Relaxed structures from a DFT study of gaseous Mn(CO)3; name: tricarbonylmanganese

They can include metastable forms and fragments. An ion may have rearranged or come apart. Learned potentials proposed many of the starting structures.

The neutral form of Mn(CO)3 (3 C, 1 Mn and 3 O atoms, quartet), relaxed in ωB97X-D3(BJ):
7
pbc="F F F"
Mn -0.405 0.277 0.03
C -0.494 0.959 -1.727
O -0.496 1.339 -2.803
C 1.215 -0.825 -0.096
O 2.153 -1.463 -0.164
C -0.871 -0.031 1.832
O -1.102 -0.255 2.927

The cation of Mn(CO)3 (3 C, 1 Mn and 3 O atoms, charge +1, quintet), relaxed in ωB97X-D3(BJ):
7
pbc="F F F"
Mn 0.154 -0.231 0.351
C -0.559 0.865 -1.278
O -0.941 1.452 -2.155
C 1.847 -1.14 -0.455
O 2.754 -1.624 -0.897
C -1.249 0.217 1.824
O -2.006 0.461 2.611

The anion of Mn(CO)3 (3 C, 1 Mn and 3 O atoms, charge -1, triplet), relaxed in ωB97X-D3(BJ):
7
pbc="F F F"
Mn 0.194 -0.475 0.499
C -0.304 0.74 -0.78
O -0.625 1.517 -1.598
C 1.557 -1.088 -0.571
O 2.373 -1.372 -1.352
C -1.153 0.104 1.607
O -2.042 0.572 2.196
